Relaxed structures: Pm-3m Sc3InN(100) on P21/c LaVO4(001)

5 cells of Sc3InN(100) on 2 of LaVO4(001), with [012] along [110]; the film is strained by +3.1% and −4.7% in the plane and +1.0% along its normal. The learned potential PET-MAD placed the film on the substrate, for up to three pairs of terminations. DFT then relaxed up to 6 Å on each side of the interface, with the rest of the substrate held and the rest of the film rigid, and the same atoms of each slab alone.

The interface (15 In, 24 La, 15 N, 96 O, 45 Sc and 24 V atoms), relaxed in r2SCAN+rVV10:
219
Lattice="6.707 7.2579 0 -6.707 7.2579 0 0 0 46.08" pbc="T T F"
O -2.908 4.621 6.732
O 3.799 4.621 6.732
O -3.353 8.714 7.324
O 3.354 8.714 7.324
O -5.263 6.176 7.402
O 1.444 6.176 7.402
V -4.222 4.872 7.768
V 2.485 4.872 7.768
O 1.301 3.582 7.955
O 1.301 10.84 7.955
La -0.949 4.83 8.143
La -0.949 12.088 8.143
O -1.069 7.222 8.182
O 5.638 7.222 8.182
La -5.513 8.424 8.492
V -2.248 8.444 8.526
La 1.194 8.424 8.492
V 4.459 8.444 8.526
O -1.227 2.527 8.923
O -1.227 9.785 8.923
O -3.287 5.187 9.186
O 3.42 5.187 9.186
O -3.272 8.135 9.867
O 3.435 8.135 9.867
O -5.638 6.583 10.146
O 1.069 6.583 10.146
O 0.88 2.116 10.727
O -0.974 4.795 10.673
O 0.88 9.374 10.727
O -0.974 12.053 10.673
V -0.032 6.09 11.322
V -0.032 13.347 11.322
La -3.424 6.136 11.415
La 3.283 6.136 11.415
O 3.136 3.654 11.656
O -1.179 7.292 11.737
O 5.528 7.292 11.737
O 3.135 10.912 11.656
La -1.366 2.502 11.814
La -1.366 9.759 11.814
V 1.964 2.448 12
V 1.964 9.706 12
O 1.052 5.652 12.541
O 1.052 12.91 12.541
O -3.808 8.386 12.565
O 2.899 8.386 12.565
O 0.87 2.857 13.226
O 0.87 10.115 13.226
O -1.413 4.401 13.445
O -1.413 11.659 13.445
O -3.443 6.13 14.106
O 3.265 6.13 14.106
O -1.595 8.864 14.13
O 5.112 8.864 14.13
V -2.491 4.827 14.687
V 4.216 4.827 14.687
La 0.826 4.766 14.848
La 0.826 12.023 14.848
O -6.046 7.24 14.991
O 0.661 7.24 14.991
O 3.056 3.611 15.069
O 3.056 10.869 15.069
La -3.817 8.395 15.212
La 2.89 8.395 15.212
V -0.5 1.198 15.373
V -0.5 8.456 15.373
O -1.395 5.235 15.931
O -1.395 12.493 15.931
O 0.452 2.501 15.955
O 0.452 9.759 15.955
O -1.578 8.03 16.615
O 5.13 8.03 16.615
O -3.86 6.486 16.835
O 2.847 6.486 16.835
O 0.817 4.757 17.495
O -4.042 9.281 17.519
O 2.665 9.281 17.519
O 0.817 12.015 17.495
V -4.938 6.06 18.077
V 1.769 6.06 18.077
La -1.621 6.121 18.238
La 5.086 6.121 18.238
O -1.786 3.647 18.381
O -1.786 10.905 18.381
O -6.099 7.276 18.458
O 0.608 7.276 18.458
La 0.443 2.492 18.601
La 0.443 9.75 18.601
V -2.947 9.689 18.762
V 3.76 9.689 18.762
O -3.843 5.652 19.32
O 2.865 5.652 19.32
O -1.995 8.386 19.344
O 4.712 8.386 19.344
O -4.025 10.115 20.004
O 2.682 10.115 20.004
O 0.4 4.401 20.224
O 0.4 11.659 20.224
O 0.217 1.606 20.908
O -1.63 6.13 20.884
O 5.077 6.13 20.884
O 0.217 8.864 20.908
V -0.678 4.819 21.453
V -0.689 12.076 21.451
La -4.072 4.791 21.581
La 2.668 4.8 21.626
O -4.129 7.258 21.644
O -1.835 3.614 21.796
O 2.61 7.249 21.782
La -1.932 8.392 21.939
O -1.834 10.861 21.89
V -5.248 8.502 22.015
V 1.446 8.492 22.04
La 4.804 8.467 22.216
O 2.408 9.798 22.629
O -4.198 9.742 22.69
O 0.345 12.453 22.745
O 0.356 5.194 22.771
O 0.496 0.881 23.39
O 0.494 8.181 23.426
O -2.078 7.122 24.016
O -4.077 5.074 24.128
O 4.663 6.957 24.13
O 2.655 4.926 24.291
O -2.257 2.604 24.454
V -3.1 6.145 25.036
La 0.237 6.293 24.971
La 0.224 13.527 24.953
La 1.912 2.419 25.076
La 2.125 9.717 25.06
V 3.625 6.013 25.183
V -1.236 3.033 25.776
O -1.807 5.118 25.817
O -4.388 7.169 25.837
O 2.349 7.268 25.757
O -0.27 1.47 25.947
O 0.634 4.096 25.991
O 0.741 11.339 26.046
O -1.666 12.4 26.014
O -0.143 8.801 26.059
O -2.751 9.98 26.056
V -0.98 10.414 26.297
O -2.308 7.607 27.654
O -1.037 3.361 27.753
Sc 2.401 7.106 27.821
Sc -1.729 5.542 27.897
Sc -0.359 1.247 27.979
Sc 0.918 4.1 28.009
Sc 4.948 5.575 28.022
Sc -4.303 7.003 27.961
Sc -0.385 8.335 28.063
Sc -2.97 9.656 28.059
Sc 1.038 11.413 28.069
N 0.348 6.265 28.178
N -0.993 10.605 28.208
N 1.682 1.925 28.251
N -3.675 4.861 28.33
N 4.37 7.765 28.339
Sc 3.772 9.967 28.258
Sc 1.672 1.911 30.403
In 3.022 4.816 30.396
Sc -3.678 4.879 30.445
Sc 0.357 6.256 30.376
Sc 4.351 7.703 30.424
In 1.661 9.176 30.429
Sc -1.02 10.617 30.373
In 0.331 13.537 30.418
In -0.999 3.38 30.622
In -2.342 7.734 30.607
Sc -0.334 1.199 32.681
N 1.678 1.924 32.68
Sc 1.006 4.1 32.679
N -3.687 4.827 32.68
Sc -1.676 5.554 32.681
Sc 5.03 5.552 32.679
N 0.337 6.279 32.68
Sc -4.36 7.004 32.679
Sc 2.349 7.005 32.681
N 4.361 7.73 32.68
Sc -0.336 8.455 32.679
Sc -3.017 9.909 32.681
Sc 3.689 9.907 32.679
N -1.005 10.633 32.68
Sc 1.007 11.36 32.681
Sc 1.675 1.924 34.918
In -1.007 3.374 34.885
Sc -3.691 4.827 34.918
In 3.018 4.826 34.885
Sc 0.334 6.278 34.918
In -2.348 7.729 34.885
Sc 4.358 7.73 34.918
In 1.676 9.181 34.885
Sc -1.008 10.633 34.918
In 0.335 13.535 34.885
N 1.678 1.917 37.144
N -3.687 4.82 37.144
N 0.337 6.272 37.144
N 4.361 7.723 37.144
N -1.005 10.626 37.144
Sc -0.335 1.195 37.159
Sc 1.005 4.097 37.16
Sc -1.677 5.549 37.159
Sc 5.03 5.548 37.16
Sc -4.36 7 37.16
Sc 2.347 7.001 37.159
Sc -0.336 8.451 37.16
Sc -3.018 9.904 37.159
Sc 3.688 9.903 37.16
Sc 1.006 11.356 37.159
Sc 1.678 1.921 39.349
In -1.003 3.372 39.272
Sc -3.687 4.824 39.349
In 3.021 4.824 39.272
Sc 0.337 6.275 39.349
In -2.344 7.727 39.272
Sc 4.361 7.727 39.349
In 1.68 9.178 39.272
Sc -1.005 10.63 39.349
In 0.338 13.533 39.272

The strained slab of Pm-3m Sc3InN(100) alone (15 In, 15 N and 45 Sc atoms), relaxed in r2SCAN+rVV10:
75
Lattice="6.707 7.2579 0 -6.707 7.2579 0 0 0 25.6" pbc="T T F"
Sc -0.347 1.215 7.193
Sc -1.688 5.569 7.192
Sc 2.336 7.021 7.193
Sc -3.03 9.924 7.194
Sc 0.995 11.376 7.194
Sc 0.995 4.118 7.302
Sc 5.019 5.57 7.302
Sc -4.37 7.021 7.302
Sc -0.347 8.473 7.302
Sc 3.678 9.925 7.302
N 1.666 1.939 7.373
N -3.7 4.842 7.373
N 0.324 6.294 7.373
N 4.348 7.745 7.373
N -1.017 10.649 7.373
In -1.018 3.391 9.543
In 3.006 4.843 9.543
In -2.359 7.746 9.543
In 1.665 9.197 9.543
In 0.324 13.552 9.543
Sc 1.665 1.94 9.553
Sc -3.7 4.844 9.553
Sc 0.324 6.295 9.553
Sc 4.348 7.747 9.553
Sc -1.018 10.65 9.553
Sc -0.346 1.216 11.792
N 1.666 1.94 11.791
Sc 0.993 4.117 11.79
N -3.7 4.843 11.791
Sc -1.688 5.57 11.792
Sc 5.018 5.568 11.79
N 0.325 6.295 11.791
Sc -4.372 7.02 11.79
Sc 2.336 7.022 11.792
N 4.349 7.747 11.791
Sc -0.348 8.472 11.79
Sc -3.029 9.925 11.792
Sc 3.676 9.923 11.79
N -1.017 10.65 11.791
Sc 0.995 11.377 11.792
Sc 1.663 1.94 14.029
In -1.019 3.391 13.996
Sc -3.703 4.843 14.029
In 3.005 4.842 13.996
Sc 0.321 6.295 14.029
In -2.36 7.745 13.996
Sc 4.346 7.746 14.029
In 1.664 9.197 13.996
Sc -1.02 10.649 14.029
In 0.322 13.552 13.996
Sc -0.348 1.211 16.27
N 1.666 1.933 16.255
Sc 0.993 4.113 16.271
N -3.7 4.837 16.255
Sc -1.689 5.566 16.27
Sc 5.017 5.565 16.271
N 0.325 6.288 16.255
Sc -4.372 7.016 16.271
Sc 2.335 7.017 16.27
N 4.349 7.74 16.255
Sc -0.348 8.468 16.271
Sc -3.03 9.921 16.27
Sc 3.676 9.919 16.271
N -1.017 10.643 16.255
Sc 0.994 11.372 16.27
In -1.015 3.389 18.383
In 3.009 4.84 18.383
In -2.357 7.743 18.383
In 1.668 9.195 18.383
In 0.326 13.55 18.383
Sc 1.666 1.937 18.46
Sc -3.7 4.84 18.46
Sc 0.325 6.292 18.46
Sc 4.349 7.743 18.46
Sc -1.017 10.646 18.46

The interface (15 In, 24 La, 15 N, 96 O, 45 Sc and 24 V atoms), relaxed in r2SCAN+rVV10:
219
Lattice="6.707 7.2579 0 -6.707 7.2579 0 0 0 46.08" pbc="T T F"
O -2.908 4.621 6.627
O 3.799 4.621 6.627
O -3.353 8.714 7.22
O 3.354 8.714 7.22
O -5.263 6.176 7.298
O 1.444 6.176 7.298
V -4.222 4.872 7.663
V 2.485 4.872 7.663
O 1.301 3.582 7.85
O 1.301 10.84 7.85
La -0.949 4.83 8.038
La -0.949 12.088 8.038
O -1.069 7.222 8.078
O 5.638 7.222 8.078
La -5.513 8.424 8.387
V -2.248 8.444 8.422
La 1.194 8.424 8.387
V 4.459 8.444 8.422
O -1.227 2.527 8.819
O -1.227 9.785 8.819
O -3.287 5.187 9.081
O 3.42 5.187 9.081
O -3.272 8.135 9.763
O 3.435 8.135 9.763
O -5.638 6.583 10.042
O 1.069 6.583 10.042
O 0.88 2.116 10.622
O -0.974 4.795 10.569
O 0.88 9.374 10.622
O -0.974 12.053 10.569
V -0.032 6.09 11.218
V -0.032 13.347 11.218
La -3.424 6.136 11.311
La 3.283 6.136 11.311
O 3.136 3.654 11.552
O -1.179 7.292 11.633
O 5.528 7.292 11.633
O 3.135 10.912 11.552
La -1.366 2.502 11.71
La -1.366 9.759 11.71
V 1.964 2.448 11.895
V 1.964 9.706 11.895
O 1.052 5.652 12.437
O 1.052 12.91 12.437
O -3.808 8.386 12.461
O 2.899 8.386 12.461
O 0.87 2.857 13.121
O 0.87 10.115 13.121
O -1.413 4.401 13.341
O -1.413 11.659 13.341
O -3.443 6.13 14.001
O 3.265 6.13 14.001
O -1.595 8.864 14.025
O 5.112 8.864 14.025
V -2.491 4.827 14.583
V 4.216 4.827 14.583
La 0.826 4.766 14.744
La 0.826 12.023 14.744
O -6.046 7.24 14.887
O 0.661 7.24 14.887
O 3.056 3.611 14.965
O 3.056 10.869 14.965
La -3.817 8.395 15.108
La 2.89 8.395 15.108
V -0.5 1.198 15.269
V -0.5 8.456 15.269
O -1.395 5.235 15.826
O -1.395 12.493 15.826
O 0.452 2.501 15.85
O 0.452 9.759 15.85
O -1.578 8.03 16.511
O 5.13 8.03 16.511
O -3.86 6.486 16.73
O 2.847 6.486 16.73
O 0.817 4.757 17.391
O -4.042 9.281 17.415
O 2.665 9.281 17.415
O 0.817 12.015 17.391
V -4.938 6.06 17.972
V 1.769 6.06 17.972
La -1.621 6.121 18.133
La 5.086 6.121 18.133
O -1.786 3.647 18.276
O -1.786 10.905 18.276
O -6.099 7.276 18.354
O 0.608 7.276 18.354
La 0.443 2.492 18.497
La 0.443 9.75 18.497
V -2.947 9.689 18.658
V 3.76 9.689 18.658
O -3.843 5.652 19.216
O 2.865 5.652 19.216
O -1.995 8.386 19.24
O 4.712 8.386 19.24
O -4.025 10.115 19.9
O 2.682 10.115 19.9
O 0.4 4.401 20.12
O 0.4 11.659 20.12
O 0.217 1.606 20.804
O -1.63 6.13 20.78
O 5.077 6.13 20.78
O 0.217 8.864 20.804
V -0.694 4.809 21.335
V -0.674 12.094 21.352
La -4.051 4.796 21.504
La 2.664 4.775 21.506
O -4.132 7.277 21.539
O -1.884 3.602 21.559
O 2.499 7.222 21.608
O -1.816 10.879 21.789
La -1.949 8.381 21.949
La 4.732 8.437 21.898
V 1.36 8.443 21.989
V -5.29 8.463 21.956
O 2.337 2.537 22.562
O 2.394 9.707 22.62
O 0.432 12.546 22.566
O 0.364 5.125 22.656
O 0.293 8.074 23.292
O 0.593 0.735 23.377
O 4.638 6.554 23.528
O -2.172 6.434 23.613
O -1.468 2.685 24.008
O -4.296 4.762 24.295
O 2.565 4.778 24.287
O -2.436 9.036 24.305
V 3.537 6.119 24.779
O -0.286 10.881 24.838
V -3.171 5.92 24.921
La 0.146 6.072 24.866
La 0.13 13.349 24.86
La 2.077 2.343 25.009
O 2.351 7.334 25.019
La 1.833 9.686 25.007
V -1.404 9.757 25.49
V -1.177 2.619 25.64
O -0.311 1.143 25.905
O -4.306 7.005 25.867
O 0.321 3.731 26.037
O -1.974 5.253 25.953
O 4.728 5.887 26.049
O -0.386 8.332 26.031
O 3.836 9.653 26.248
O -2.707 10.553 26.411
Sc -2.075 12.252 27.877
Sc -4.556 6.742 27.997
Sc 0.729 3.892 28.096
Sc -0.511 8.194 28.084
Sc 3.441 9.585 28.187
In 0.769 11.08 28.182
In -0.588 0.855 28.292
In 2.077 6.662 28.284
In -1.936 5.273 28.352
In -3.32 9.544 28.418
Sc 0.07 13.214 30.248
Sc -1.256 3.053 30.328
Sc -2.602 7.422 30.34
Sc 1.393 1.599 30.373
N 0.75 3.791 30.402
Sc -3.963 4.527 30.363
Sc 2.76 4.519 30.384
N 4.776 5.227 30.376
Sc 0.077 5.973 30.403
N -4.625 6.695 30.364
Sc 4.096 7.381 30.357
N -0.583 8.15 30.401
Sc 1.426 8.854 30.373
N 3.431 9.589 30.424
Sc -1.242 10.334 30.374
In -0.597 0.874 32.615
Sc 0.745 3.784 32.608
In -1.94 5.24 32.619
Sc 4.789 5.242 32.599
Sc -4.634 6.678 32.59
In 2.091 6.687 32.638
Sc -0.593 8.154 32.609
In -3.282 9.587 32.618
Sc 3.433 9.591 32.61
In 0.752 11.053 32.625
Sc 1.416 1.609 34.843
Sc -1.265 3.062 34.845
N 0.747 3.787 34.844
Sc -3.95 4.512 34.843
Sc 2.759 4.514 34.845
N 4.771 5.238 34.844
Sc 0.075 5.963 34.843
N -4.618 6.69 34.844
Sc -2.607 7.417 34.845
Sc 4.099 7.415 34.843
N -0.594 8.142 34.844
Sc 1.418 8.868 34.845
N 3.43 9.593 34.844
Sc -1.267 10.318 34.843
Sc 0.076 13.223 34.845
In -0.597 0.883 37.097
Sc 0.745 3.787 37.092
In -1.938 5.238 37.097
Sc 4.769 5.239 37.092
Sc -4.621 6.69 37.092
In 2.086 6.689 37.097
Sc -0.597 8.142 37.092
In -3.28 9.593 37.097
Sc 3.427 9.594 37.092
In 0.745 11.044 37.097
Sc 1.42 1.605 39.337
N 0.751 3.777 39.268
Sc -3.946 4.508 39.337
N 4.775 5.229 39.268
Sc 0.079 5.96 39.337
N -4.615 6.681 39.268
Sc 4.103 7.411 39.337
N -0.591 8.132 39.268
N 3.434 9.584 39.268
Sc -1.263 10.314 39.337
Sc -1.262 3.054 39.496
Sc 2.763 4.505 39.496
Sc -2.603 7.409 39.496
Sc 1.421 8.86 39.496
Sc 0.08 13.215 39.496

The strained slab of Pm-3m Sc3InN(100) alone (15 In, 15 N and 45 Sc atoms), relaxed in r2SCAN+rVV10:
75
Lattice="6.707 7.2579 0 -6.707 7.2579 0 0 0 25.6" pbc="T T F"
Sc 0.712 3.808 7.109
Sc 4.736 5.259 7.109
Sc -4.654 6.712 7.109
Sc -0.63 8.162 7.109
Sc 3.395 9.614 7.109
In -0.629 0.905 7.216
In -1.971 5.26 7.216
In 2.054 6.711 7.216
In -3.312 9.614 7.216
In 0.712 11.066 7.216
Sc 1.382 1.631 9.329
Sc -1.3 3.082 9.31
N 0.712 3.808 9.34
Sc -3.984 4.534 9.329
Sc 2.724 4.534 9.309
N 4.736 5.26 9.34
Sc 0.041 5.986 9.328
N -4.654 6.711 9.34
Sc -2.642 7.437 9.31
Sc 4.065 7.437 9.329
N -0.629 8.163 9.34
Sc 1.383 8.889 9.309
N 3.395 9.614 9.34
Sc -1.3 10.34 9.329
Sc 0.041 13.243 9.309
In -0.63 0.905 11.588
Sc 0.712 3.808 11.568
In -1.971 5.26 11.588
Sc 4.736 5.26 11.568
Sc -4.654 6.711 11.568
In 2.053 6.711 11.588
Sc -0.629 8.163 11.568
In -3.313 9.614 11.588
Sc 3.395 9.614 11.568
In 0.712 11.066 11.588
Sc 1.381 1.63 13.809
Sc -1.3 3.084 13.81
N 0.712 3.808 13.809
Sc -3.985 4.533 13.809
Sc 2.724 4.535 13.81
N 4.737 5.26 13.809
Sc 0.04 5.985 13.809
N -4.653 6.712 13.809
Sc -2.642 7.438 13.81
Sc 4.064 7.436 13.809
N -0.629 8.163 13.809
Sc 1.383 8.89 13.81
N 3.395 9.615 13.809
Sc -1.302 10.34 13.809
Sc 0.041 13.245 13.81
In -0.632 0.905 16.063
Sc 0.71 3.809 16.057
In -1.973 5.259 16.063
Sc 4.734 5.26 16.057
Sc -4.656 6.712 16.057
In 2.051 6.711 16.063
Sc -0.632 8.163 16.057
In -3.315 9.614 16.063
Sc 3.393 9.615 16.057
In 0.71 11.066 16.063
N 0.716 3.799 18.233
N 4.74 5.251 18.233
N -4.65 6.702 18.233
N -0.625 8.154 18.233
N 3.399 9.605 18.233
Sc 1.385 1.626 18.303
Sc -3.981 4.53 18.303
Sc 0.044 5.981 18.303
Sc 4.068 7.433 18.303
Sc -1.298 10.336 18.303
Sc -1.296 3.075 18.461
Sc 2.728 4.527 18.461
Sc -2.638 7.43 18.461
Sc 1.386 8.882 18.461
Sc 0.045 13.236 18.461
